Relaxed crystal structures

SrLa2O4 (Fd-3m), relaxed in r2SCAN:
{"group": "Fd-3m", "origin": 2, "cell": {"a": 10.321}, "sites": [["Sr", "8a", 0.125, 0.125, 0.125], ["La", "16d", 0.5, 0.5, 0.5], ["O", "32e", 0.264, 0.264, 0.264]]}

CdIn2O4 (Fd-3m), relaxed in r2SCAN:
{"group": "Fd-3m", "origin": 2, "cell": {"a": 9.201}, "sites": [["Cd", "8a", 0.125, 0.125, 0.125], ["In", "16d", 0.5, 0.5, 0.5], ["O", "32e", 0.2631, 0.2631, 0.2631]]}

ZnAl2O4 (Fd-3m), relaxed in r2SCAN:
{"group": "Fd-3m", "origin": 2, "cell": {"a": 8.079}, "sites": [["Zn", "8a", 0.125, 0.125, 0.125], ["Al", "16d", 0.5, 0.5, 0.5], ["O", "32e", 0.2641, 0.2641, 0.2641]]}

BaLa2O4 (Fd-3m), relaxed in r2SCAN:
{"group": "Fd-3m", "origin": 2, "cell": {"a": 10.492}, "sites": [["Ba", "8a", 0.125, 0.125, 0.125], ["La", "16d", 0.5, 0.5, 0.5], ["O", "32e", 0.2679, 0.2679, 0.2679]]}

La2CdO4 (Fd-3m), relaxed in r2SCAN:
{"group": "Fd-3m", "origin": 2, "cell": {"a": 10.055}, "sites": [["Cd", "8a", 0.125, 0.125, 0.125], ["La", "16d", 0.5, 0.5, 0.5], ["O", "32e", 0.2583, 0.2583, 0.2583]]}
